Relaxed structures from a DFT study of interstitial H in amorphous In2O3

They can include metastable forms and reference structures, such as a clean host or a free molecule. Learned potentials proposed many of the starting structures, and made any amorphous part.

A periodic cell (1 H, 72 In and 108 O atoms, charge +1), relaxed in r2SCAN:
181
Lattice="13.4364 0 0 0 13.4364 0 0 0 13.4364" pbc="T T T"
O 2.78 11.681 0.032
O 12.621 12.014 0.106
O 1.961 3.8 0.244
O 11.102 4.055 0.215
O 12.379 1.698 0.401
O 8.427 2.137 0.385
In 2.24 9.12 0.445
In 7.334 9.678 0.371
O 6.403 7.676 0.481
In 6.847 3.546 0.633
O 11.06 7.008 0.612
O 0.206 9.443 0.625
O 1.835 7.081 0.82
In 13.284 3.809 1.013
O 8.034 5.339 1.077
O 9.354 13.025 1.097
O 5.562 10.7 1.238
O 10.722 10.458 1.347
In 13.158 7.194 1.369
In 2.673 13.199 1.455
O 6.669 0.477 1.705
In 3.711 3.908 1.698
In 10.32 5.32 1.651
In 10.067 8.523 1.788
O 4.513 5.861 1.94
In 12.748 10.773 2.023
O 8.069 10.387 2.207
O 3.256 1.811 2.279
O 5.735 3.273 2.324
In 6.533 6.518 2.264
In 12.413 0.913 2.425
In 8.689 1.224 2.354
O 3.003 8.949 2.41
O 0.992 0.149 2.534
O 12.54 5.442 2.505
In 6.65 12.057 2.618
O 11.99 8.579 2.726
O 13.435 2.781 2.83
O 10.604 1.878 2.905
O 2.061 4.665 2.903
O 8.624 7.548 2.929
In 9.826 11.672 2.902
In 2.824 6.616 2.952
In 4.785 9.718 2.989
O 4.283 12.761 2.966
O 11.816 12.429 3.076
In 5.199 1.396 3.156
O 0.945 7.579 3.43
O 9.745 4.776 3.454
In 1.687 1.807 3.729
O 5.85 8.071 3.666
O 0.565 10.982 3.725
O 8.405 12.932 3.709
O 7.91 2.286 3.994
In 0.247 4.564 4.105
In 7.742 9.197 4.093
O 6.875 5.63 4.173
In 1.729 9.383 4.154
O 6.198 10.804 4.215
O 9.669 10.06 4.28
In 12.485 7.588 4.487
In 10.258 3.127 4.582
In 8.921 6.223 4.751
O 3.588 10.207 4.799
O 5.952 0.252 4.939
O 4.729 2.728 4.909
O 0.197 0.925 5.014
In 6.757 3.715 5.011
O 3.503 6.238 5.052
In 4.55 12.067 5.062
In 13.144 12.375 5.078
O 1.671 3.27 5.328
In 7.963 0.673 5.403
O 10.798 6.849 5.436
In 5.614 6.789 5.501
O 12.1 3.749 5.57
O 0.055 6.069 5.593
O 7.857 7.885 5.764
O 12.757 9.27 5.8
O 11.152 12.201 5.776
O 8.807 4.299 5.876
In 10.925 10.134 5.863
O 9.792 1.555 6.037
In 3.504 4.249 6.04
O 1.898 8.7 6.159
H 8.688 11.766 6.321
O 3.483 13.363 6.359
In 0.024 2.374 6.515
O 5.601 4.843 6.488
In 5.031 1.327 6.588
In 3.845 9.386 6.825
O 8.295 12.494 6.827
O 6.985 2.248 6.855
In 1.533 6.757 6.89
In 11.665 5.649 7.003
O 5.073 11.122 7.019
O 4.989 7.766 7.228
O 0.23 11.95 7.163
In 10.626 0.038 7.308
In 0.641 9.93 7.439
In 9.041 2.968 7.507
O 9.814 10.046 7.551
In 8.809 8.249 7.697
O 12.298 1.211 7.82
O 4.128 2.785 7.776
O 2.621 5.264 7.81
In 6.801 11.551 8.108
O 10.485 6.982 8.211
O 2.623 10.478 8.228
In 3.563 12.343 8.237
O 1.003 2.85 8.3
In 5.974 3.9 8.331
O 10.716 4.112 8.292
O 13.318 6.126 8.297
O 7.757 6.59 8.325
O 5.487 13.299 8.621
O 1.926 7.985 8.731
O 7.051 9.506 8.741
O 9.705 1.353 8.82
O 12.789 9.465 8.991
In 13.343 13.13 9.002
O 2.039 0.078 9.126
O 8.017 3.982 9.066
In 6.128 7.527 9.091
O 11.119 12.348 9.145
In 2.752 2.087 9.184
In 9.362 5.66 9.329
In 0.814 4.548 9.432
In 10.929 10.27 9.37
O 5.152 5.447 9.506
In 3.269 6.402 9.533
In 11.538 2.539 9.607
O 8.043 11.936 9.738
In 0.122 7.69 9.889
O 4.362 8.153 10.069
O 9.444 8.972 10.131
O 5.902 2.714 10.203
In 2.848 9.576 10.219
In 9.472 13.336 10.294
O 12.887 1.18 10.487
In 5.725 0.593 10.586
O 2.715 3.638 10.645
O 12.599 4.08 10.586
O 3.776 11.459 10.592
O 1.482 6.13 10.665
In 7.793 10.094 10.713
O 3.683 1.067 10.945
In 7.989 2.974 10.901
O 0.449 12.126 10.977
O 6.885 7.298 11.105
O 10.05 2.953 11.177
O 7.794 0.897 11.273
O 12.163 7.275 11.324
O 1.163 9.096 11.33
In 5 4.349 11.354
O 9.668 6.05 11.414
In 2.402 12.828 11.355
O 11.259 10.267 11.648
In 10.442 8.21 11.824
O 10.616 0.145 12.046
In 11.664 5.306 11.956
O 3.946 6.049 12.024
O 6.212 9.827 11.995
O 7.042 4.42 12.139
In 13.28 10.456 12.134
In 5.139 7.817 12.157
In 13.005 0.31 12.349
In 2.84 2.4 12.404
O 5.706 12.969 12.409
O 3.678 9.249 12.503
O 8.409 11.32 12.569
In 1.952 5.714 12.672
In 7.929 6.432 12.668
In 4.702 11.153 12.675
O 1.704 0.714 12.917
In 10.425 2.127 13.055
In 10.439 11.721 13.118
O 4.674 3.231 13.168
O 13.349 5.521 13.236
In 7.622 13.327 13.185
O 8.951 8.399 13.262

A periodic cell (1 H, 72 In and 108 O atoms, charge +1), relaxed in HSE06:
181
Lattice="13.4364 0 0 0 13.4364 0 0 0 13.4364" pbc="T T T"
O 12.6 12.052 0.088
O 11.066 4.048 0.193
O 1.946 3.802 0.251
O 12.339 1.702 0.404
O 8.452 2.138 0.424
In 7.344 9.661 0.377
O 6.412 7.672 0.49
In 2.235 9.03 0.48
In 6.889 3.544 0.631
O 11.057 6.961 0.641
O 0.269 9.547 0.629
O 1.765 7.046 0.827
In 13.265 3.78 1.01
O 8.024 5.352 1.071
O 9.363 13.01 1.1
O 5.574 10.678 1.249
In 13.134 7.116 1.407
O 10.758 10.447 1.36
In 2.765 13.242 1.519
In 10.284 5.287 1.637
O 6.693 0.437 1.681
In 3.708 3.899 1.664
In 10.106 8.51 1.777
O 4.496 5.863 1.919
In 12.779 10.824 2.013
O 5.704 3.282 2.238
O 8.084 10.375 2.199
O 3.306 1.805 2.327
In 6.503 6.499 2.263
In 12.421 0.904 2.406
In 8.7 1.199 2.368
O 3.025 8.919 2.425
O 1.024 0.153 2.508
O 12.559 5.369 2.503
In 6.65 12.039 2.615
O 12.025 8.512 2.714
O 0.005 2.754 2.826
O 2.084 4.646 2.915
O 8.681 7.545 2.931
In 9.833 11.666 2.889
O 10.598 1.834 2.969
In 2.844 6.584 2.994
In 4.806 9.695 2.997
O 4.339 12.772 2.994
O 11.826 12.438 3.064
In 5.306 1.435 3.185
O 9.733 4.709 3.429
O 0.976 7.557 3.47
In 1.702 1.811 3.717
O 5.891 8.062 3.658
O 8.411 12.913 3.709
O 0.542 10.952 3.762
O 7.667 2.185 3.923
In 0.278 4.554 4.109
In 7.775 9.183 4.075
O 6.894 5.62 4.169
In 1.744 9.372 4.155
O 6.213 10.781 4.206
O 9.68 10.08 4.289
In 12.499 7.59 4.513
In 10.352 3.131 4.601
In 8.944 6.199 4.707
O 3.596 10.202 4.793
O 4.758 2.753 4.917
O 5.94 0.232 4.988
O 0.289 0.899 5.04
In 6.781 3.719 5.048
O 3.603 6.223 5.008
In 4.566 12.058 5.073
In 13.181 12.377 5.105
O 1.699 3.273 5.316
In 7.944 0.658 5.393
O 10.827 6.752 5.4
In 5.661 6.794 5.515
O 12.151 3.723 5.568
O 0.062 6.058 5.601
O 7.893 7.864 5.745
O 8.822 4.25 5.829
O 12.722 9.242 5.838
O 11.193 12.217 5.784
In 10.928 10.171 5.867
O 9.759 1.556 6.008
In 3.526 4.283 6.02
O 1.893 8.698 6.169
H 8.655 11.759 6.322
O 3.501 13.353 6.373
In 0.074 2.362 6.511
O 5.631 4.853 6.506
In 5.013 1.346 6.572
In 3.845 9.394 6.817
O 8.272 12.489 6.823
O 6.979 2.246 6.862
In 1.472 6.771 6.937
In 11.661 5.645 7.02
O 5.069 11.123 7.025
O 5.026 7.808 7.216
O 0.229 11.929 7.181
In 10.64 0.063 7.288
In 9.012 2.961 7.492
In 0.637 9.92 7.454
O 9.823 10.021 7.544
In 8.796 8.252 7.681
O 12.314 1.211 7.792
O 4.125 2.788 7.774
O 2.649 5.317 7.764
In 6.781 11.575 8.123
O 10.443 6.963 8.182
O 2.628 10.474 8.224
In 3.552 12.348 8.246
O 1.003 2.884 8.287
In 5.94 3.911 8.348
O 10.686 4.109 8.264
O 13.3 6.111 8.323
O 7.732 6.646 8.376
O 1.888 7.989 8.741
O 5.471 13.277 8.662
O 9.71 1.359 8.789
O 7.03 9.546 8.782
O 8 3.994 9.044
O 12.769 9.451 8.986
In 13.342 13.141 9.004
O 2.031 0.097 9.11
In 6.103 7.579 9.123
O 11.103 12.354 9.119
In 2.738 2.092 9.164
In 9.333 5.666 9.317
In 10.929 10.288 9.358
In 0.781 4.531 9.478
O 5.11 5.446 9.523
In 3.243 6.404 9.526
In 11.505 2.551 9.586
O 8.052 11.971 9.729
In 0.111 7.701 9.918
O 4.317 8.152 10.09
O 9.433 9.032 10.146
O 5.894 2.744 10.211
In 2.829 9.595 10.214
In 9.472 13.366 10.277
O 12.798 1.164 10.465
In 5.717 0.619 10.595
O 2.605 3.632 10.608
O 12.539 4.09 10.575
O 3.742 11.453 10.608
O 1.472 6.135 10.67
In 7.793 10.166 10.725
O 3.683 1.089 10.927
In 7.972 2.984 10.875
O 0.466 12.151 10.981
O 6.8 7.223 11.136
O 10.018 2.937 11.154
O 7.79 0.923 11.273
O 12.136 7.271 11.325
O 1.155 9.119 11.322
In 5.035 4.404 11.383
O 9.648 6.063 11.394
In 2.417 12.86 11.39
O 11.283 10.269 11.654
In 10.432 8.235 11.793
O 10.567 0.141 12.046
In 11.637 5.314 11.962
O 6.226 9.814 12.004
O 3.917 6.057 12.056
In 13.296 10.493 12.137
O 7.06 4.403 12.155
In 5.109 7.824 12.188
In 13.001 0.339 12.333
In 2.806 2.436 12.356
O 5.761 12.941 12.367
O 3.677 9.273 12.576
O 8.423 11.31 12.582
In 1.925 5.694 12.671
In 7.928 6.447 12.67
In 4.726 11.162 12.678
O 1.628 0.804 12.827
In 10.405 2.124 13.023
O 4.627 3.249 13.115
In 10.448 11.717 13.121
O 13.326 5.478 13.225
In 7.645 13.32 13.175
O 8.972 8.387 13.258
O 2.892 11.891 13.424

A periodic cell (1 H, 72 In and 108 O atoms, charge -1), relaxed in r2SCAN:
181
Lattice="13.4364 0 0 0 13.4364 0 0 0 13.4364" pbc="T T T"
O 12.717 12.061 0.109
O 1.964 3.779 0.216
O 11.108 4.087 0.273
O 2.747 11.458 0.269
O 12.463 1.758 0.422
O 8.473 2.188 0.431
O 6.346 7.558 0.479
In 2.312 9.201 0.541
In 7.191 9.524 0.459
In 6.852 3.518 0.623
O 11.034 7.065 0.631
H 7.315 11.697 0.576
O 0.24 9.447 0.661
O 1.84 7.122 0.82
O 9.472 13.087 1.035
In 13.297 3.838 1.055
O 8.033 5.327 1.076
O 5.414 10.495 1.297
O 10.737 10.502 1.259
In 13.146 7.239 1.38
In 2.663 13.155 1.478
O 6.647 0.582 1.726
In 3.698 3.901 1.696
In 10.304 5.376 1.691
In 10.007 8.598 1.804
O 4.484 5.852 1.977
In 12.746 10.764 2.039
O 8.129 10.165 2.199
In 8.684 1.224 2.346
O 3.266 1.821 2.315
O 5.735 3.332 2.318
In 6.53 6.428 2.296
In 12.418 0.92 2.427
In 6.588 12.02 2.431
O 12.514 5.483 2.528
O 2.995 8.841 2.513
O 1.001 0.184 2.554
O 11.957 8.635 2.73
In 9.825 11.68 2.816
O 13.416 2.799 2.875
O 1.996 4.672 2.861
O 8.658 7.466 2.95
O 4.343 12.767 2.895
O 10.602 1.831 2.955
In 2.773 6.611 2.953
In 4.773 9.626 3.088
O 11.825 12.421 3.076
In 5.238 1.436 3.166
O 0.875 7.586 3.445
O 9.729 4.731 3.467
O 8.349 12.872 3.586
O 5.892 8.014 3.711
O 0.606 11.017 3.719
In 1.693 1.831 3.761
O 7.915 2.227 4.05
In 0.208 4.587 4.136
In 7.784 9.182 4.111
O 6.221 10.816 4.135
O 6.878 5.59 4.213
In 1.689 9.374 4.181
O 9.734 10.052 4.207
In 12.426 7.645 4.514
In 10.229 3.095 4.616
In 8.923 6.197 4.774
O 3.564 10.214 4.815
O 4.742 2.74 4.905
O 5.963 0.266 4.963
O 0.214 0.936 5.042
In 4.574 12.082 4.965
In 6.781 3.682 5.081
O 3.458 6.239 5.061
In 13.161 12.388 5.09
O 1.64 3.304 5.341
In 8.014 0.519 5.376
In 5.582 6.759 5.505
O 10.793 6.818 5.464
O 12.079 3.758 5.595
O 0.027 6.106 5.613
O 7.919 7.909 5.784
O 12.7 9.359 5.785
O 11.204 12.293 5.811
O 8.816 4.303 5.919
In 10.849 10.277 5.874
O 9.769 1.568 6.083
In 3.486 4.24 6.054
O 3.403 13.398 6.144
O 1.873 8.697 6.178
In 13.388 2.353 6.544
O 5.57 4.867 6.5
In 5.028 1.317 6.592
In 3.838 9.396 6.825
O 6.937 2.352 6.928
In 1.519 6.745 6.914
O 5.047 11.159 6.941
O 8.379 12.619 6.906
In 11.661 5.629 7.03
O 5.017 7.804 7.213
O 0.277 11.963 7.178
In 0.611 9.931 7.428
In 10.423 13.408 7.387
In 9.022 2.94 7.551
O 9.912 10.025 7.634
O 4.08 2.817 7.716
In 8.854 8.272 7.716
O 12.185 1.181 7.84
O 2.616 5.267 7.832
In 6.851 11.614 7.872
In 3.443 12.395 8.001
O 2.626 10.491 8.22
O 0.984 2.849 8.281
In 5.97 3.876 8.323
O 10.716 4.091 8.321
O 13.319 6.109 8.323
O 7.783 6.628 8.345
O 10.508 6.978 8.251
O 5.246 0.028 8.43
O 1.943 7.974 8.748
O 7.098 9.574 8.674
O 2.007 0.093 9.04
O 9.64 1.363 8.974
O 12.822 9.446 9
In 13.285 13.154 8.981
In 2.763 2.102 9.145
O 8.02 4.022 9.086
In 6.154 7.568 9.082
O 11.018 12.334 9.222
In 9.374 5.658 9.351
In 0.796 4.519 9.464
O 5.16 5.439 9.499
In 10.988 10.249 9.459
In 3.274 6.382 9.557
In 11.498 2.502 9.675
O 7.435 12.25 9.747
In 0.125 7.676 9.919
O 4.377 8.16 10.047
O 5.914 2.675 10.168
O 9.402 9.068 10.2
In 2.846 9.569 10.212
In 5.79 0.464 10.448
In 9.339 13.246 10.405
O 13.039 1.25 10.464
O 2.698 3.628 10.631
O 12.588 4.068 10.622
In 7.747 10.296 10.622
O 1.473 6.118 10.681
O 3.744 11.418 10.685
O 3.708 1.09 10.854
In 8.005 2.982 10.893
O 0.448 12.138 10.94
O 6.847 7.281 11.109
O 10.061 3.091 11.237
In 2.402 12.89 11.162
In 5.011 4.31 11.327
O 12.118 7.258 11.309
O 1.174 9.083 11.322
O 7.774 0.974 11.374
O 9.65 6.087 11.435
O 11.377 10.227 11.684
In 10.423 8.242 11.865
O 8.832 11.734 11.9
O 10.8 0.311 12.007
In 11.637 5.298 11.98
O 3.93 6.014 11.988
O 6.305 9.914 12.042
O 7.03 4.414 12.137
In 5.114 7.779 12.134
In 13.377 10.479 12.178
In 13.058 0.374 12.339
In 2.875 2.369 12.384
O 5.615 12.987 12.358
O 3.698 9.207 12.505
In 1.943 5.731 12.694
In 7.914 6.416 12.664
In 4.664 11.15 12.702
O 1.826 0.613 12.905
In 10.453 2.159 13.083
In 10.575 11.839 13.057
O 4.674 3.223 13.159
In 7.574 13.31 13.177
O 13.342 5.547 13.263
O 8.898 8.428 13.273

A periodic cell (1 H, 72 In and 108 O atoms, charge -1), relaxed in HSE06:
181
Lattice="13.4364 0 0 0 13.4364 0 0 0 13.4364" pbc="T T T"
O 12.705 12.08 0.088
O 1.943 3.785 0.203
O 11.105 4.098 0.267
O 2.794 11.467 0.337
O 12.449 1.762 0.415
O 8.513 2.211 0.472
O 6.346 7.553 0.486
In 7.193 9.501 0.461
In 6.902 3.524 0.642
In 2.322 9.222 0.582
H 7.312 11.687 0.6
O 11.046 7.05 0.659
O 0.265 9.498 0.668
O 1.816 7.146 0.819
O 9.46 13.068 1.033
In 13.299 3.844 1.057
O 8.025 5.345 1.078
O 5.434 10.481 1.31
O 10.757 10.496 1.254
In 13.152 7.231 1.407
In 2.682 13.169 1.5
O 6.659 0.577 1.72
In 3.693 3.89 1.661
In 10.317 5.373 1.7
In 10.025 8.593 1.789
O 4.477 5.839 1.945
In 12.75 10.764 2.053
O 8.165 10.118 2.178
In 8.694 1.206 2.349
O 3.273 1.819 2.333
O 5.716 3.317 2.262
In 6.506 6.409 2.295
In 12.418 0.912 2.404
In 6.58 12.024 2.425
O 1.005 0.193 2.542
O 12.537 5.466 2.528
O 3.019 8.829 2.532
O 11.974 8.623 2.734
O 1.998 4.674 2.838
In 9.827 11.668 2.796
O 13.411 2.791 2.867
O 4.369 12.786 2.91
O 10.605 1.789 2.993
In 2.788 6.597 2.952
O 8.717 7.455 2.957
In 4.8 9.609 3.095
O 11.828 12.418 3.059
In 5.263 1.448 3.171
O 9.739 4.694 3.452
O 0.894 7.588 3.467
O 8.354 12.854 3.571
In 1.686 1.839 3.747
O 5.931 8.008 3.7
O 0.585 10.992 3.76
O 7.877 2.2 4.04
In 0.226 4.586 4.134
In 7.82 9.16 4.092
O 6.242 10.806 4.114
O 6.895 5.577 4.205
In 1.712 9.37 4.19
O 9.733 10.084 4.223
In 12.439 7.649 4.529
In 10.251 3.081 4.621
In 8.945 6.175 4.747
O 3.585 10.213 4.814
O 4.778 2.747 4.906
O 5.974 0.266 4.981
O 3.548 6.215 4.988
In 4.604 12.079 4.965
O 0.283 0.919 5.075
In 6.801 3.678 5.103
In 13.179 12.394 5.114
O 1.659 3.315 5.316
In 8.023 0.494 5.353
O 10.821 6.756 5.435
In 5.608 6.753 5.502
O 12.095 3.739 5.588
O 0.035 6.099 5.617
O 7.956 7.889 5.765
O 12.678 9.335 5.818
O 11.234 12.293 5.835
O 8.827 4.283 5.902
In 10.854 10.29 5.877
In 3.507 4.265 6.027
O 9.746 1.567 6.082
O 3.436 13.389 6.143
O 1.88 8.696 6.19
In 13.4 2.354 6.539
O 5.59 4.872 6.507
In 5.036 1.325 6.591
In 3.852 9.405 6.816
O 5.064 11.165 6.936
O 8.378 12.621 6.901
O 6.924 2.373 6.955
In 11.653 5.612 7.032
In 1.458 6.759 6.962
O 5.054 7.836 7.191
O 0.285 11.945 7.195
In 0.614 9.922 7.44
In 10.419 13.419 7.384
In 9.003 2.937 7.548
O 9.916 9.991 7.621
O 4.072 2.817 7.702
In 8.846 8.258 7.696
O 12.19 1.175 7.823
O 2.656 5.325 7.772
In 6.853 11.631 7.879
In 3.446 12.401 7.984
O 10.472 6.945 8.22
O 2.652 10.49 8.218
O 0.974 2.894 8.259
In 5.949 3.881 8.331
O 10.698 4.08 8.311
O 13.301 6.085 8.347
O 5.238 0.024 8.447
O 7.764 6.67 8.399
O 7.08 9.6 8.7
O 1.904 7.98 8.759
O 2.004 0.104 9.014
O 9.641 1.363 8.967
O 12.798 9.43 8.985
In 13.279 13.167 8.974
In 2.74 2.116 9.112
O 8.01 4.027 9.084
In 6.136 7.615 9.104
O 10.992 12.336 9.212
In 9.354 5.656 9.348
In 10.982 10.262 9.442
In 0.749 4.498 9.524
O 5.12 5.414 9.519
In 3.251 6.369 9.543
In 11.463 2.507 9.675
O 7.457 12.267 9.738
In 0.115 7.688 9.94
O 4.34 8.141 10.054
O 5.909 2.691 10.178
O 9.393 9.114 10.206
In 2.836 9.571 10.211
In 9.336 13.264 10.412
In 5.772 0.487 10.457
O 12.997 1.254 10.451
O 2.575 3.601 10.601
O 12.525 4.079 10.638
In 7.74 10.336 10.627
O 1.468 6.123 10.687
O 3.699 11.405 10.734
O 3.693 1.11 10.826
In 7.987 2.98 10.885
O 0.445 12.161 10.931
O 6.785 7.236 11.135
In 2.394 12.916 11.132
O 10.026 3.068 11.231
O 12.094 7.272 11.306
O 1.155 9.12 11.3
O 7.76 0.981 11.389
In 5.042 4.335 11.356
O 9.637 6.096 11.424
O 11.381 10.237 11.677
In 10.407 8.269 11.835
O 8.835 11.754 11.905
O 10.788 0.321 12.013
In 11.627 5.332 12.004
O 3.911 5.999 12.012
O 6.319 9.917 12.053
O 7.04 4.395 12.162
In 5.081 7.758 12.162
In 13.372 10.504 12.178
In 13.048 0.385 12.325
In 2.839 2.387 12.347
O 5.622 12.961 12.334
O 3.696 9.199 12.541
In 1.93 5.746 12.707
In 7.913 6.425 12.665
In 4.663 11.141 12.714
O 1.819 0.621 12.872
In 10.452 2.174 13.069
O 4.625 3.224 13.121
In 10.577 11.847 13.057
In 7.566 13.282 13.168
O 13.338 5.552 13.269
O 8.907 8.409 13.26

A periodic cell (72 In and 108 O atoms), relaxed in r2SCAN:
180
Lattice="13.4364 0 0 0 13.4364 0 0 0 13.4364" pbc="T T T"
O 12.689 12.044 0.108
O 1.987 3.766 0.218
O 11.13 4.083 0.246
O 2.771 11.475 0.243
O 12.454 1.742 0.422
O 8.471 2.145 0.43
O 6.354 7.562 0.477
In 2.291 9.186 0.488
In 7.229 9.49 0.467
In 6.863 3.522 0.608
O 11.069 7.04 0.626
O 0.232 9.444 0.648
O 1.859 7.109 0.809
In 13.324 3.821 1.041
O 8.043 5.321 1.069
O 9.311 12.977 1.057
O 10.743 10.482 1.288
O 5.545 10.638 1.269
In 13.178 7.217 1.377
In 2.67 13.146 1.481
O 6.668 0.478 1.694
In 3.714 3.882 1.697
In 10.347 5.349 1.679
In 10.077 8.56 1.803
O 4.508 5.827 1.966
In 12.762 10.774 2.032
O 8.076 10.367 2.15
O 3.273 1.801 2.306
O 5.756 3.273 2.305
In 6.537 6.436 2.283
In 12.438 0.927 2.441
In 8.693 1.212 2.366
O 12.54 5.46 2.514
O 3.021 8.882 2.457
O 1.01 0.165 2.56
In 6.644 12.042 2.586
O 12 8.615 2.732
In 9.835 11.673 2.847
O 10.608 1.852 2.922
O 0.007 2.791 2.864
O 2.026 4.668 2.864
In 2.806 6.611 2.938
O 8.63 7.536 2.914
O 4.327 12.749 2.932
In 4.786 9.68 3.031
O 11.819 12.431 3.057
In 5.231 1.409 3.171
O 0.919 7.583 3.437
O 9.729 4.749 3.454
O 5.88 8.039 3.662
O 0.592 11.006 3.732
O 8.4 12.901 3.661
In 1.706 1.815 3.765
O 7.903 2.229 4.035
In 0.236 4.58 4.129
In 7.767 9.193 4.092
O 6.886 5.606 4.196
In 1.719 9.378 4.157
O 9.725 10.016 4.18
O 6.218 10.784 4.199
In 12.463 7.647 4.521
In 10.246 3.109 4.604
In 8.927 6.211 4.761
O 3.58 10.202 4.8
O 5.963 0.244 4.946
O 4.744 2.731 4.9
O 0.204 0.932 5.031
In 4.542 12.079 5.002
In 6.781 3.692 5.059
O 3.476 6.245 5.052
In 13.16 12.383 5.106
O 1.653 3.291 5.34
In 8.003 0.57 5.424
O 10.803 6.822 5.439
In 5.592 6.776 5.49
O 12.096 3.758 5.583
O 0.045 6.102 5.604
O 7.905 7.905 5.762
O 12.691 9.351 5.803
O 11.197 12.274 5.804
O 8.82 4.308 5.896
In 10.839 10.257 5.856
In 3.496 4.239 6.045
O 9.796 1.582 6.073
O 1.873 8.71 6.171
O 3.405 13.402 6.194
In 13.398 2.348 6.543
O 5.581 4.867 6.482
In 5.035 1.314 6.593
In 3.839 9.395 6.824
O 6.956 2.332 6.894
In 1.535 6.753 6.904
O 8.383 12.636 6.919
In 11.67 5.643 7.017
O 5.046 11.157 6.96
O 5.018 7.8 7.209
O 0.269 11.966 7.193
In 0.613 9.934 7.431
In 10.428 13.404 7.385
In 9.042 2.95 7.535
O 9.896 10.027 7.615
O 4.096 2.815 7.718
In 8.84 8.274 7.697
O 12.195 1.172 7.837
O 2.618 5.263 7.823
In 6.867 11.613 7.878
In 3.475 12.388 8.054
O 10.511 6.997 8.232
O 2.628 10.491 8.228
O 1.001 2.824 8.29
In 5.978 3.884 8.307
O 10.726 4.107 8.307
O 13.328 6.122 8.311
O 7.786 6.628 8.332
O 5.29 0.016 8.447
O 1.958 7.976 8.748
O 7.094 9.572 8.677
O 9.648 1.37 8.968
O 12.84 9.459 9.027
In 13.299 13.158 8.99
O 2.024 0.091 9.078
O 8.027 4.033 9.055
In 6.158 7.566 9.078
In 2.792 2.09 9.157
O 10.99 12.327 9.237
In 9.385 5.669 9.332
In 0.809 4.519 9.431
In 10.985 10.239 9.431
O 5.171 5.444 9.491
In 3.287 6.383 9.546
In 11.501 2.506 9.656
O 7.494 12.227 9.755
In 0.147 7.673 9.919
O 5.923 2.679 10.148
O 4.388 8.16 10.053
O 9.4 9.075 10.198
In 2.862 9.572 10.21
In 9.34 13.24 10.41
In 5.816 0.464 10.463
O 12.99 1.225 10.48
O 2.737 3.608 10.641
O 12.603 4.068 10.595
In 7.742 10.283 10.633
O 1.489 6.102 10.668
O 3.775 11.424 10.683
O 3.749 1.053 10.889
In 8.016 2.992 10.855
O 0.45 12.129 10.949
O 6.872 7.289 11.108
O 10.067 3.095 11.223
In 2.406 12.869 11.196
O 7.784 0.991 11.34
In 5.014 4.296 11.313
O 12.142 7.273 11.315
O 1.204 9.082 11.349
O 9.671 6.092 11.42
O 11.343 10.239 11.682
In 10.426 8.235 11.846
In 11.666 5.302 11.959
O 3.947 6.006 11.984
O 8.709 11.722 12.047
O 10.742 0.278 12.052
O 7.046 4.409 12.121
In 5.128 7.765 12.129
O 6.328 9.901 12.071
In 13.351 10.464 12.159
In 13.045 0.352 12.349
In 2.897 2.351 12.393
O 5.719 12.944 12.395
O 3.737 9.21 12.521
In 1.964 5.711 12.682
In 7.932 6.399 12.652
In 4.688 11.147 12.705
O 1.814 0.615 12.908
In 10.461 2.177 13.063
In 10.538 11.8 13.078
O 4.7 3.214 13.157
O 13.366 5.529 13.248
In 7.615 13.377 13.176
O 8.933 8.414 13.295
